Relaxed structures from a DFT study of these cases:
- an O vacancy with 2 N in place of 2 O beside it near the interface of amorphous SiO2 on amorphous InGaZnO4 (model 2)
- an O vacancy near the interface of amorphous SiO2 on amorphous InGaZnO4 (model 2)

They can include metastable forms and reference structures, such as a clean host or a free molecule. Learned potentials proposed many of the starting structures, and made any amorphous part.

A periodic cell (Ga20In20N2O147Si35Zn20, charge +3, net moment 1 μB), relaxed in r2SCAN:
244
Lattice="11 0 0 0 11 0 0 0 26.7144" pbc="T T T"
In 8.349 5.746 0.026
In 0.034 9.026 0.087
Zn 9.014 1.199 0.224
O 6.991 1.447 0.186
O 3.551 9.031 0.199
Zn 10.729 3.533 0.586
O 7.232 3.942 0.55
O 6.673 6.875 0.745
Zn 5.873 0.132 0.903
O 6.808 9.465 0.894
O 9.741 10.592 1.046
Ga 2.562 10.505 1.109
Zn 2.675 7.545 1.251
O 9.766 7.882 1.347
Zn 2.34 2.545 1.682
O 3.939 6.188 1.7
O 4.237 0.063 1.791
O 9.568 2.425 1.812
O 1.457 9.18 1.834
O 1.024 4.082 1.992
O 9.074 5.356 2.054
O 1.613 0.842 2.172
Zn 10.713 6.55 2.314
In 8.449 9.204 2.277
Zn 10.568 0.72 2.466
In 7.894 3.444 2.562
In 5.696 6.635 2.582
O 1.477 6.828 2.952
O 3.409 3.254 3.071
In 2.798 5.218 3.172
O 6.605 2.023 3.375
O 7.441 7.63 3.44
Ga 4.594 10.229 3.43
O 9.008 10.824 3.498
O 6.752 5.063 3.622
Ga 1.649 8.58 3.636
In 0.044 3.575 3.74
O 3.567 8.723 3.701
O 6.41 10.182 3.74
Ga 8.494 5.995 3.79
Zn 4.806 2.362 3.976
O 0.132 1.591 4.209
Zn 1.937 0.832 4.263
Ga 7.318 0.688 4.439
O 9.148 4.072 4.367
O 4.412 6.205 4.446
O 10.048 6.761 4.404
O 3.887 0.578 4.479
O 0.921 9.999 4.628
O 1.515 4.629 5.057
Zn 6.898 8.653 5.099
Zn 10.067 0.001 5.173
Ga 5.747 5.12 5.292
Ga 3.732 7.671 5.466
O 1.822 7.76 5.543
O 8.646 1.311 5.612
O 4.609 3.59 5.609
In 0.269 6.323 6.041
O 5.05 8.974 5.952
O 8.396 9.559 5.988
Ga 2.773 3.59 6.05
O 6.645 6.747 6.101
O 6.193 0.927 6.2
O 2.316 1.786 6.176
In 9.007 3.248 6.344
O 7.059 4.244 6.379
Ga 1.117 9.466 6.454
In 4.333 10.997 6.467
O 10.99 10.961 6.934
Zn 6.084 2.705 7.139
O 9.555 5.337 7.063
O 3.972 6.679 7.121
Zn 7.868 0.429 7.269
Ga 0.875 1.515 7.34
Ga 7.751 5.83 7.271
O 2.71 9.853 7.257
O 10.843 3.024 7.351
O 10.903 8.303 7.414
Zn 5.586 7.734 7.49
Ga 9.107 8.844 7.487
O 2.795 4.059 7.823
O 7.992 2.291 8.076
O 1.059 6.094 8.193
O 8.254 7.443 8.327
Ga 2.928 5.851 8.352
O 4.402 0.584 8.53
Zn 10.851 4.562 8.539
O 8.44 10.16 8.689
Zn 3.364 2.485 8.831
O 5.385 3.041 8.909
O 1.655 1.524 9.016
O 7.087 5.381 9.003
O 5.459 8.789 9.015
Ga 0.652 7.789 9.2
In 3.539 9.677 9.154
O 2.582 7.743 9.64
Ga 8.56 2.742 9.743
Ga 5.6 4.646 9.767
Ga 8.71 6.191 9.796
O 0.577 9.574 9.936
Zn 9.951 10.626 9.882
O 9.442 4.409 10.012
O 3.911 5.494 9.972
O 9.924 1.563 10.118
In 7.17 9.016 10.12
In 5.298 1.217 10.309
O 10.336 7.078 10.265
Ga 0.657 2.095 10.416
O 3.799 2.607 10.868
O 1.143 3.816 11
O 3.525 10.623 11.043
O 7.314 2.116 11.056
O 7.859 7.214 11.108
Ga 3.522 7.149 11.198
O 6.187 10.565 11.323
O 8.864 9.789 11.413
Ga 2.957 4.09 11.5
N 6.038 4.78 11.664
In 1.562 10.092 11.699
O 5.173 7.88 11.768
O 0.86 1.047 11.885
In 9.674 7.964 12.2
In 7.807 0.423 12.343
Zn 10.995 4.702 12.281
O 2.925 5.783 12.348
Zn 6.157 3.143 12.445
O 2.719 8.421 12.446
In 6.535 6.596 12.641
In 4.535 9.712 12.672
O 10.82 6.399 12.974
O 3.099 3.427 13.33
O 0.311 9.148 13.314
O 6.07 1.648 13.414
Zn 1.445 7.254 13.421
In 1.699 1.927 13.505
O 8.155 7.344 13.721
O 10.995 3.36 13.814
O 2.182 10.9 13.86
O 8.592 0.147 14.14
In 3.516 5.159 14.335
O 5.375 6.18 14.44
O 5.354 10.432 14.39
Si 1.029 9.987 14.555
Si 5.518 0.979 14.809
O 2.257 6.573 15.164
O 4.039 1.598 15.268
Si 8.369 7.578 15.32
O 10.93 10.914 15.277
Si 10.814 3.228 15.433
Si 9.356 10.475 15.369
O 9.318 8.862 15.451
O 1.485 2.577 15.617
O 1.695 9.021 15.646
O 4.238 8.191 15.743
N 9.311 2.476 15.764
Si 5.451 7.125 15.808
O 6.606 1.409 15.937
O 6.883 7.817 15.941
O 9.076 6.335 16.031
Si 2.684 7.849 16.116
Si 3.051 2.472 16.197
O 3.785 3.984 16.245
O 10.801 4.467 16.467
Si 8.1 1.518 16.602
O 8.703 0.027 16.737
O 5.122 6.109 17.012
Si 9.714 5.45 17.221
Si 4.708 4.641 17.509
O 2.92 1.902 17.654
O 2.549 7.62 17.684
O 6.021 3.79 17.791
O 8.51 4.675 17.949
O 7.97 2.147 18.078
O 10.472 6.347 18.311
O 0.59 0.825 18.497
Si 7.462 3.606 18.545
O 3.72 4.694 18.746
Si 1.876 1.777 18.885
O 1.333 3.231 19.315
Si 2.594 7.941 19.277
O 9.789 9.771 19.391
O 3.014 9.467 19.575
Si 10.759 0.053 19.682
Si 10.855 6.619 19.872
O 1.157 7.563 19.881
O 2.818 1.098 20.002
O 3.676 6.998 19.99
O 7.323 3.733 20.134
Si 3.825 5.418 20.21
O 9.851 1.146 20.481
O 0.12 5.186 20.595
O 9.714 7.463 20.647
Si 2.516 10.623 20.603
Si 1.241 4.022 20.736
O 0.919 10.509 20.684
O 5.288 5.234 20.786
Si 9.252 9.007 20.764
O 2.656 4.739 21.085
O 7.66 9.053 21.099
Si 6.515 4.397 21.383
O 0.96 2.874 21.838
Si 9.334 0.616 21.935
O 9.788 10.012 21.981
O 7.715 0.547 22.052
O 3.136 10.555 22.061
O 7.433 5.424 22.189
O 5.873 3.228 22.287
Si 7.178 10.015 22.34
O 5.587 9.877 22.401
O 10 1.565 23.056
Si 4.35 10.634 23.095
Si 0.447 2.281 23.242
O 9.657 4.975 23.404
O 8.836 7.39 23.405
O 4.846 1.115 23.476
Si 8.285 5.852 23.491
Si 5.299 2.641 23.653
O 7.772 9.692 23.827
O 1.373 1.209 24.058
O 3.952 3.398 24.217
O 0.515 3.494 24.299
O 0.948 6.031 24.303
Si 8.848 8.64 24.432
O 3.834 9.933 24.449
Si 10.797 4.909 24.515
O 6.455 2.822 24.786
O 7.527 5.58 24.865
O 3.227 7.339 24.854
O 10.26 9.214 24.912
Si 2.057 6.374 25.426
Si 4.001 8.656 25.405
O 5.588 8.336 25.451
Si 1.203 1.254 25.677
Si 3.455 3.529 25.743
O 8.173 8.079 25.837
O 2.728 4.953 25.969
O 10.224 4.937 26.059
O 10.786 1.823 26.228
O 2.382 2.346 26.286
O 1.521 10.792 26.295
Si 6.352 2.899 26.396
O 1.296 7.153 26.63
Si 6.73 8.218 26.551
O 4.747 3.169 26.711

A periodic cell (Ga20In20N2O147Si35Zn20, charge +4), relaxed in r2SCAN:
244
Lattice="11 0 0 0 11 0 0 0 26.7144" pbc="T T T"
In 8.338 5.739 0.008
In 0.028 9.054 0.09
Zn 9.032 1.194 0.217
O 7.013 1.443 0.17
O 3.545 9.018 0.198
O 7.254 3.934 0.536
Zn 10.74 3.547 0.587
O 6.671 6.867 0.758
Zn 5.896 0.133 0.891
O 6.828 9.462 0.899
Ga 2.592 10.508 1.119
O 9.758 10.602 1.068
Zn 2.654 7.559 1.256
O 9.775 7.928 1.387
Zn 2.36 2.554 1.668
O 3.934 6.222 1.709
O 4.269 0.049 1.795
O 9.574 2.449 1.823
O 1.473 9.19 1.845
O 1.044 4.082 1.993
O 9.086 5.383 2.054
O 1.659 0.844 2.207
Zn 10.708 6.582 2.329
In 8.448 9.248 2.315
Zn 10.554 0.747 2.468
In 7.887 3.457 2.566
In 5.699 6.661 2.602
O 1.487 6.856 2.932
O 3.439 3.261 3.05
In 2.805 5.225 3.174
O 6.626 2.029 3.4
Ga 4.612 10.236 3.447
O 7.452 7.648 3.47
O 6.755 5.077 3.63
O 8.989 10.858 3.558
In 0.035 3.604 3.737
Ga 1.657 8.604 3.66
O 3.57 8.739 3.718
Ga 8.498 6.009 3.801
O 6.42 10.188 3.773
Zn 4.824 2.369 3.99
O 0.139 1.614 4.199
Zn 1.953 0.87 4.276
O 9.142 4.091 4.379
O 10.066 6.767 4.412
O 3.904 0.589 4.499
Ga 7.348 0.697 4.469
O 4.413 6.217 4.453
O 0.925 10.029 4.641
O 1.52 4.664 5.031
Zn 6.92 8.664 5.144
Zn 10.082 0.032 5.177
Ga 5.753 5.133 5.31
Ga 3.736 7.683 5.481
O 1.816 7.782 5.548
O 4.608 3.605 5.598
O 8.675 1.335 5.673
Ga 2.771 3.613 6.013
O 5.058 8.98 5.968
O 2.263 1.824 6.103
In 0.256 6.352 6.082
O 6.637 6.753 6.128
O 8.351 9.609 6.106
O 6.227 0.964 6.227
In 9.011 3.287 6.377
O 7.054 4.257 6.414
Ga 1.121 9.491 6.473
In 4.39 10.99 6.487
O 10.978 10.985 6.923
O 9.555 5.353 7.1
O 3.969 6.706 7.136
Zn 6.108 2.723 7.22
Zn 7.893 0.44 7.33
Ga 0.858 1.545 7.314
Ga 7.743 5.846 7.313
O 2.717 9.901 7.258
O 10.845 3.063 7.382
Zn 5.585 7.759 7.528
O 10.908 8.342 7.452
Ga 9.106 8.884 7.581
O 2.786 4.048 7.789
O 7.984 2.328 8.135
O 1.07 6.123 8.208
Ga 2.928 5.83 8.333
O 8.249 7.448 8.333
O 4.445 0.634 8.538
Zn 10.874 4.588 8.598
Zn 3.376 2.49 8.8
O 8.438 10.173 8.825
O 1.687 1.481 8.95
O 5.386 3.095 8.98
O 5.459 8.872 9.014
O 7.118 5.377 9.065
Ga 0.657 7.833 9.241
In 3.531 9.745 9.169
O 2.566 7.841 9.678
Ga 8.572 2.801 9.809
Ga 8.694 6.265 9.828
Ga 5.631 4.685 9.906
O 3.866 5.515 9.951
O 0.495 9.591 10.024
Zn 9.914 10.702 10.041
O 9.965 1.638 10.074
O 9.476 4.475 10.132
In 7.094 9.112 10.23
Ga 0.724 2.119 10.35
O 10.335 7.107 10.291
In 5.276 1.288 10.373
O 3.65 2.551 10.813
O 1.187 3.864 10.867
O 7.347 2.173 11.124
O 7.865 7.341 11.124
O 3.526 10.651 11.067
Ga 3.514 7.196 11.206
Ga 3.032 4.18 11.415
O 6.188 10.669 11.428
O 8.861 9.95 11.682
In 1.563 10.093 11.737
O 0.848 1.045 11.814
N 5.748 4.805 11.783
O 5.185 7.924 11.751
Zn 10.874 4.79 11.976
O 2.82 5.854 12.317
In 9.673 8.013 12.261
In 7.798 0.572 12.495
Zn 6.239 3.256 12.549
O 2.728 8.46 12.504
In 6.523 6.535 12.595
In 4.527 9.72 12.691
O 10.804 6.401 12.93
O 3.14 3.464 13.246
In 1.716 2.014 13.348
Zn 1.452 7.193 13.414
O 0.315 9.191 13.397
O 6.251 1.75 13.574
O 10.902 3.348 13.59
O 8.136 7.274 13.722
O 2.151 10.99 13.869
In 3.604 5.188 14.225
O 9.052 0.865 14.425
O 5.377 10.498 14.37
O 5.436 6.177 14.474
Si 1.111 9.992 14.606
Si 5.486 1.023 14.856
O 2.329 6.554 15.14
O 9.001 9.183 15.104
O 4.007 1.666 15.224
Si 10.657 3.136 15.17
N 9.183 2.1 15.337
Si 8.356 7.694 15.267
O 1.369 2.613 15.471
O 1.845 9.02 15.63
Si 9.49 10.626 15.563
O 0.073 10.801 15.557
O 4.318 8.176 15.786
Si 5.497 7.08 15.855
O 6.929 7.769 16.022
O 6.532 1.312 16.073
Si 2.929 2.508 16.109
O 9.347 6.712 16.058
Si 2.762 7.807 16.114
O 3.668 4.011 16.21
O 10.342 4.293 16.24
Si 8.041 1.535 16.621
O 8.71 0.074 16.888
O 5.124 6.057 17.039
Si 9.592 5.495 17.103
O 2.755 1.888 17.538
Si 4.598 4.611 17.489
O 8.166 4.978 17.673
O 2.579 7.553 17.674
O 5.874 3.687 17.779
O 8.114 2.419 17.936
O 10.475 6.029 18.322
Si 7.37 3.777 18.424
O 0.507 0.771 18.484
O 3.625 4.686 18.735
Si 1.797 1.732 18.831
O 1.268 3.177 19.309
Si 2.54 7.881 19.266
O 9.771 9.698 19.39
O 2.963 9.403 19.577
Si 10.722 10.995 19.692
Si 10.816 6.498 19.85
O 1.063 7.512 19.776
O 2.795 1.042 19.891
O 7.343 3.87 20.023
O 3.567 6.941 20.058
Si 3.767 5.361 20.22
O 9.799 1.073 20.49
O 9.649 7.362 20.575
Si 2.499 10.599 20.572
Si 1.22 3.936 20.75
O 0.129 5.133 20.674
Si 9.224 8.917 20.75
O 0.901 10.494 20.691
O 5.248 5.202 20.759
O 2.653 4.612 21.107
O 7.634 8.974 21.102
Si 6.517 4.415 21.329
O 0.933 2.769 21.828
Si 9.316 0.527 21.947
O 9.769 9.918 21.972
O 3.143 10.592 22.024
O 7.698 0.47 22.063
O 5.939 3.211 22.241
O 7.417 5.446 22.157
Si 7.153 9.942 22.34
O 5.562 9.819 22.402
O 9.991 1.466 23.075
Si 4.346 10.629 23.074
Si 0.425 2.212 23.244
O 4.885 1.102 23.443
O 9.631 4.934 23.397
O 8.864 7.358 23.409
Si 8.277 5.833 23.462
Si 5.341 2.63 23.609
O 7.746 9.626 23.832
O 1.375 1.176 24.076
O 3.992 3.387 24.186
O 0.485 3.453 24.274
O 0.938 5.998 24.303
Si 8.851 8.609 24.436
O 3.825 9.935 24.438
Si 10.784 4.876 24.498
O 6.489 2.815 24.758
O 7.503 5.572 24.838
O 3.215 7.342 24.847
O 10.254 9.204 24.915
Si 2.051 6.364 25.417
Si 3.998 8.655 25.392
O 5.587 8.34 25.467
Si 1.222 1.256 25.69
Si 3.486 3.526 25.709
O 8.178 8.033 25.844
O 2.748 4.946 25.942
O 10.205 4.919 26.043
O 10.812 1.828 26.258
O 2.409 2.347 26.277
O 1.534 10.799 26.326
Si 6.376 2.893 26.367
O 1.291 7.145 26.627
Si 6.735 8.211 26.562
O 4.775 3.169 26.684

A periodic cell (Ga20In20N2O147Si35Zn20, charge +2), relaxed in r2SCAN:
244
Lattice="11 0 0 0 11 0 0 0 26.7144" pbc="T T T"
In 8.359 5.758 0.032
In 0.009 9.035 0.071
Zn 9.017 1.173 0.214
O 6.989 1.448 0.177
O 3.55 9.027 0.191
O 7.227 3.948 0.538
Zn 10.724 3.526 0.582
O 6.67 6.879 0.731
Zn 5.887 0.14 0.926
O 6.813 9.468 0.888
O 9.744 10.568 1.004
Ga 2.56 10.508 1.102
Zn 2.664 7.554 1.25
O 9.752 7.859 1.327
Zn 2.342 2.539 1.69
O 3.938 6.202 1.687
O 4.237 0.058 1.781
O 9.554 2.425 1.79
O 1.449 9.18 1.819
O 1.022 4.075 1.989
O 9.071 5.348 2.049
O 1.626 0.835 2.171
Zn 10.708 6.552 2.31
In 8.471 9.224 2.265
Zn 10.554 0.722 2.433
In 7.884 3.44 2.553
In 5.696 6.648 2.576
O 1.476 6.834 2.936
O 3.44 3.264 3.043
In 2.8 5.219 3.156
O 6.606 2.006 3.356
O 7.445 7.633 3.429
Ga 4.578 10.23 3.427
O 8.952 10.833 3.512
O 6.741 5.064 3.614
Ga 1.639 8.588 3.627
In 0.032 3.579 3.739
O 3.553 8.722 3.685
O 6.381 10.173 3.74
Ga 8.485 5.996 3.781
Zn 4.816 2.356 3.982
Zn 1.926 0.842 4.248
O 0.126 1.603 4.207
Ga 7.345 0.665 4.409
O 9.13 4.077 4.355
O 4.406 6.214 4.428
O 10.049 6.76 4.385
O 3.878 0.581 4.472
O 0.915 10.007 4.613
O 1.514 4.641 5.026
Zn 10.066 0.032 5.135
Zn 6.891 8.658 5.093
Ga 5.732 5.123 5.287
Ga 3.723 7.678 5.454
O 1.811 7.774 5.53
O 8.636 1.319 5.626
O 4.596 3.596 5.587
O 5.032 8.981 5.946
Ga 2.761 3.583 6.011
In 0.261 6.337 6.03
O 8.348 9.571 6.021
O 2.295 1.784 6.126
O 6.633 6.753 6.09
O 6.184 0.96 6.2
In 8.979 3.256 6.336
O 7.034 4.25 6.386
Ga 1.108 9.478 6.446
In 4.339 0.009 6.468
O 10.964 10.957 6.906
O 9.536 5.341 7.041
O 3.967 6.679 7.094
Zn 6.081 2.717 7.205
Zn 7.846 0.434 7.269
Ga 0.854 1.511 7.297
O 10.846 3.036 7.282
Ga 7.729 5.835 7.269
O 2.698 9.881 7.252
O 10.896 8.318 7.421
Zn 5.572 7.741 7.487
Ga 9.098 8.878 7.504
O 2.786 4.036 7.781
O 7.977 2.317 8.087
O 1.075 6.099 8.141
Ga 2.938 5.819 8.315
O 8.266 7.448 8.31
O 4.431 0.611 8.532
Zn 10.863 4.559 8.468
O 8.418 10.178 8.715
Zn 3.356 2.478 8.802
O 1.658 1.479 8.948
O 5.386 3.079 8.976
O 7.055 5.408 9.011
O 5.456 8.815 8.997
Ga 0.657 7.797 9.189
In 3.543 9.715 9.152
O 2.561 7.802 9.634
Ga 8.555 2.741 9.766
Ga 8.647 6.226 9.77
Ga 5.611 4.668 9.903
O 3.877 5.525 9.932
Zn 9.915 10.675 9.921
O 9.971 1.608 10.011
O 9.441 4.442 9.997
O 0.466 9.522 10.01
O 10.398 6.914 10.24
In 7.123 9.068 10.161
Ga 0.705 2.135 10.349
In 5.264 1.284 10.363
O 3.644 2.555 10.814
O 1.169 3.907 10.78
O 3.497 10.634 11.037
O 7.347 2.1 11.076
O 7.882 7.269 11.107
Ga 3.519 7.161 11.174
Zn 10.917 5.221 11.425
O 8.821 9.837 11.447
O 6.146 10.608 11.351
Ga 2.973 4.123 11.461
O 5.176 7.891 11.744
In 1.541 10.117 11.711
O 0.85 1.081 11.813
N 5.79 4.782 11.778
O 2.811 5.83 12.297
In 9.621 8.04 12.276
In 7.762 0.442 12.422
O 2.705 8.446 12.45
Zn 6.288 3.226 12.524
In 6.519 6.521 12.603
In 4.515 9.703 12.657
O 10.782 6.418 12.864
O 2.98 3.451 13.289
O 0.27 9.176 13.323
Zn 1.429 7.208 13.368
O 6.173 1.695 13.478
In 1.537 1.989 13.497
O 8.095 7.357 13.737
O 10.814 3.146 13.934
O 2.082 10.972 13.868
O 8.534 0.002 14.204
In 3.545 5.166 14.237
O 5.325 10.463 14.357
O 5.359 6.21 14.466
Si 0.985 10.006 14.569
Si 5.52 0.992 14.816
O 2.276 6.575 15.111
O 4.051 1.638 15.242
Si 8.331 7.528 15.34
O 10.878 10.862 15.365
Si 10.764 3.13 15.541
O 9.326 8.772 15.524
Si 9.317 10.39 15.451
O 1.703 9.031 15.618
O 1.478 2.567 15.681
Si 5.43 7.133 15.834
O 4.232 8.214 15.776
N 9.289 2.389 15.924
O 6.574 1.341 16.004
O 9.001 6.238 16.017
O 6.868 7.81 15.995
Si 2.67 7.844 16.078
Si 3.053 2.483 16.185
O 3.771 4.005 16.229
O 10.78 4.419 16.525
Si 8.062 1.43 16.672
O 8.637 10.926 16.816
O 5.1 6.124 17.047
Si 9.678 5.412 17.229
Si 4.703 4.635 17.485
O 2.49 7.593 17.644
O 2.978 1.898 17.651
O 6.03 3.781 17.724
O 8.513 4.635 18.016
O 7.924 2.091 18.143
O 10.423 6.367 18.285
O 0.625 0.817 18.486
Si 7.426 3.579 18.546
O 3.768 4.642 18.768
Si 1.918 1.769 18.865
Si 2.569 7.925 19.227
O 1.358 3.216 19.3
O 9.812 9.77 19.378
O 2.991 9.453 19.53
Si 10.782 0.054 19.667
Si 10.833 6.612 19.841
O 3.667 6.993 19.928
O 1.145 7.543 19.863
O 2.843 1.082 19.994
O 7.228 3.718 20.127
Si 3.818 5.422 20.201
O 9.868 1.147 20.461
O 0.092 5.166 20.545
O 9.708 7.463 20.637
Si 2.527 10.605 20.578
Si 1.231 4.02 20.709
Si 9.261 9.011 20.746
O 0.93 10.512 20.682
O 5.252 5.279 20.859
O 2.627 4.768 21.067
O 7.668 9.066 21.08
Si 6.472 4.393 21.395
O 0.959 2.88 21.822
Si 9.347 0.619 21.915
O 7.728 0.556 22.034
O 9.796 10.015 21.963
O 3.156 10.511 22.03
O 7.435 5.382 22.194
O 5.833 3.214 22.284
Si 7.195 10.023 22.33
O 5.606 9.88 22.404
O 10.009 1.568 23.038
Si 4.351 10.617 23.085
Si 0.455 2.285 23.229
O 9.668 4.983 23.397
O 8.799 7.383 23.378
O 4.82 1.104 23.474
Si 8.283 5.838 23.488
Si 5.274 2.629 23.655
O 7.798 9.703 23.813
O 1.381 1.214 24.045
O 3.934 3.393 24.218
O 0.521 3.497 24.286
O 0.958 6.029 24.296
Si 8.857 8.627 24.412
O 3.824 9.913 24.43
Si 10.804 4.911 24.511
O 6.439 2.814 24.778
O 7.539 5.566 24.869
O 3.24 7.325 24.853
O 10.288 9.156 24.868
Si 2.058 6.374 25.427
O 5.594 8.347 25.442
Si 4.004 8.649 25.401
Si 1.205 1.256 25.667
Si 3.449 3.529 25.748
O 8.173 8.083 25.82
O 2.724 4.952 25.974
O 10.231 4.936 26.052
O 10.787 1.824 26.209
O 2.379 2.346 26.283
O 1.53 10.796 26.281
Si 6.35 2.899 26.39
Si 6.736 8.226 26.545
O 1.296 7.157 26.621
O 4.746 3.171 26.707

A periodic cell (Ga20In20N2O147Si35Zn20, charge +2), relaxed in HSE06:
244
Lattice="11 0 0 0 11 0 0 0 26.7144" pbc="T T T"
In 8.356 5.694 0.012
O 6.999 1.395 0.121
In 0.031 9.026 0.062
O 3.564 9.021 0.142
Zn 9.043 1.139 0.2
O 7.258 3.888 0.51
Zn 10.743 3.506 0.575
O 6.707 6.838 0.73
Zn 5.907 0.08 0.883
O 6.847 9.416 0.891
O 9.772 10.543 0.979
Ga 2.587 10.498 1.094
Zn 2.697 7.546 1.22
O 9.814 7.851 1.328
Zn 2.382 2.553 1.69
O 3.99 6.237 1.72
O 9.559 2.406 1.767
O 1.497 9.157 1.809
O 4.277 10.996 1.776
O 1.031 4.071 1.985
O 9.072 5.331 2.03
O 1.679 0.839 2.135
In 8.537 9.208 2.24
Zn 10.751 6.528 2.297
Zn 10.607 0.715 2.385
In 7.915 3.431 2.546
In 5.748 6.656 2.591
O 3.484 3.299 3.032
O 1.51 6.819 2.969
In 2.854 5.237 3.163
O 6.637 2.005 3.338
O 7.482 7.639 3.442
Ga 4.587 10.234 3.448
O 8.943 10.769 3.534
O 6.77 5.07 3.626
Ga 1.667 8.581 3.624
In 0.051 3.562 3.72
O 3.563 8.731 3.737
Ga 8.517 5.99 3.762
O 6.371 10.168 3.803
Zn 4.847 2.359 3.979
Zn 1.936 0.803 4.217
O 0.159 1.608 4.184
O 9.162 4.064 4.343
Ga 7.395 0.651 4.356
O 10.08 6.732 4.38
O 3.889 0.597 4.471
O 4.425 6.226 4.455
O 0.956 9.986 4.62
O 1.534 4.61 5.03
Zn 10.102 0.109 5.104
Zn 6.918 8.683 5.13
Ga 5.762 5.139 5.293
Ga 3.731 7.688 5.479
O 8.612 1.345 5.603
O 4.624 3.615 5.582
O 1.803 7.772 5.585
Ga 2.794 3.55 5.992
In 0.316 6.271 5.98
O 5.022 8.991 5.997
O 6.636 6.767 6.102
O 6.143 0.988 6.245
O 2.309 1.776 6.16
O 8.267 9.622 6.218
In 8.976 3.242 6.332
O 7.064 4.269 6.412
In 4.333 0.026 6.466
Ga 1.12 9.491 6.466
O 10.97 10.972 6.882
O 9.562 5.337 6.997
O 3.966 6.705 7.133
Zn 7.823 0.407 7.243
Zn 6.088 2.732 7.207
Ga 0.841 1.523 7.291
O 10.806 3.027 7.346
Ga 7.764 5.865 7.252
O 2.701 9.928 7.288
Zn 5.58 7.757 7.515
O 10.943 8.441 7.609
Ga 9.129 8.934 7.641
O 2.815 3.991 7.769
O 7.971 2.255 8.118
O 1.103 6.097 8.108
Ga 2.936 5.754 8.261
O 8.341 7.417 8.28
Zn 10.79 4.617 8.476
O 4.431 0.653 8.57
Zn 3.308 2.431 8.812
O 8.409 10.145 8.926
O 1.601 1.443 8.967
O 5.413 3.149 8.987
O 6.999 5.52 9.008
O 5.432 8.836 9.038
In 3.559 9.771 9.166
Ga 0.626 7.743 9.255
Ga 8.533 2.728 9.779
Ga 8.616 6.243 9.764
O 2.453 7.972 9.779
Ga 5.587 4.742 9.897
O 3.82 5.584 9.925
O 9.347 4.412 10.007
O 9.927 1.608 10.148
O 10.424 6.683 10.157
Zn 9.789 10.705 10.218
In 5.335 1.413 10.304
In 7.024 9.155 10.261
Ga 0.679 2.112 10.369
O 0.055 9.231 10.55
O 3.662 2.577 10.817
O 1.169 3.854 10.871
O 7.952 7.416 11.08
O 3.406 10.597 11.069
O 7.318 2.167 11.152
Ga 3.491 7.214 11.205
Ga 3.002 4.163 11.437
O 6.089 10.742 11.392
Zn 10.906 5.188 11.47
O 5.19 7.952 11.741
O 0.877 1.013 11.804
N 5.725 4.87 11.777
In 1.525 10.048 11.811
O 8.703 10.014 11.853
In 9.728 8.15 12.187
O 2.8 5.857 12.299
Zn 6.314 3.338 12.533
In 6.558 6.572 12.549
In 7.644 0.587 12.599
O 2.759 8.459 12.586
In 4.503 9.755 12.643
O 10.814 6.519 12.818
O 3.06 3.478 13.284
In 1.602 2.05 13.372
Zn 1.429 7.239 13.471
O 0.347 9.204 13.54
O 6.316 1.888 13.686
O 10.835 3.158 13.736
O 8.142 7.307 13.687
O 2.095 0.073 13.964
In 3.604 5.209 14.185
O 5.442 10.581 14.261
O 5.438 6.171 14.457
O 9.031 0.797 14.571
Si 1.126 10.034 14.719
Si 5.51 1.063 14.878
O 2.371 6.597 15.144
O 4.037 1.674 15.248
Si 8.382 7.625 15.246
O 9.057 9.097 15.211
Si 10.649 3.005 15.303
N 9.182 1.975 15.489
O 1.383 2.567 15.594
O 1.948 9.088 15.708
Si 9.482 10.552 15.678
O 0.062 10.748 15.716
Si 5.531 7.046 15.843
O 4.387 8.178 15.808
O 9.328 6.561 15.99
O 6.971 7.703 16.026
O 6.516 1.232 16.144
Si 2.951 2.498 16.136
Si 2.828 7.832 16.122
O 3.67 4.011 16.226
O 10.36 4.188 16.352
Si 8.015 1.433 16.721
O 5.159 6.028 17.029
O 8.654 10.961 16.994
Si 9.586 5.421 17.11
Si 4.607 4.599 17.489
O 2.869 1.877 17.579
O 8.176 4.901 17.706
O 2.652 7.524 17.674
O 5.867 3.659 17.792
O 8.062 2.332 18.028
O 10.449 6.052 18.298
O 0.593 0.765 18.49
Si 7.354 3.724 18.453
Si 1.88 1.723 18.842
O 3.663 4.714 18.754
O 1.34 3.165 19.308
Si 2.576 7.872 19.253
O 9.846 9.691 19.362
O 2.988 9.399 19.54
O 1.094 7.492 19.73
Si 10.787 10.988 19.68
Si 10.838 6.494 19.815
O 2.856 1.029 19.918
O 7.324 3.856 20.044
O 3.588 6.957 20.088
Si 3.792 5.377 20.24
O 9.853 1.068 20.451
O 0.156 5.122 20.618
O 9.696 7.369 20.556
Si 2.547 10.578 20.563
Si 1.252 3.936 20.738
Si 9.275 8.922 20.716
O 0.952 10.485 20.689
O 5.261 5.222 20.8
O 7.686 8.985 21.045
O 2.668 4.63 21.111
Si 6.52 4.407 21.353
O 0.951 2.775 21.809
Si 9.353 0.532 21.906
O 9.81 9.929 21.927
O 7.738 0.47 21.997
O 3.199 10.527 22.002
O 5.932 3.187 22.225
O 7.433 5.413 22.176
Si 7.213 9.939 22.299
O 5.625 9.805 22.351
O 10.011 1.474 23.03
Si 4.406 10.59 23.044
Si 0.443 2.215 23.228
O 4.921 1.069 23.398
O 9.666 4.956 23.381
O 8.839 7.356 23.365
Si 8.295 5.826 23.477
Si 5.353 2.598 23.597
O 7.814 9.646 23.781
O 1.389 1.174 24.042
O 4 3.341 24.154
O 0.495 3.453 24.245
O 0.977 5.976 24.277
Si 8.883 8.592 24.407
O 3.89 9.897 24.393
Si 10.808 4.876 24.49
O 6.499 2.787 24.732
O 7.545 5.554 24.847
O 3.25 7.323 24.797
O 10.305 9.125 24.863
Si 2.094 6.348 25.385
O 5.613 8.301 25.448
Si 4.029 8.629 25.369
Si 1.241 1.242 25.665
Si 3.502 3.498 25.681
O 8.191 8.049 25.805
O 2.803 4.934 25.895
O 10.233 4.905 26.025
O 10.829 1.811 26.206
O 2.419 2.342 26.234
Si 6.387 2.851 26.346
O 1.565 10.784 26.269
Si 6.762 8.182 26.543
O 4.788 3.136 26.643
O 1.343 7.116 26.591
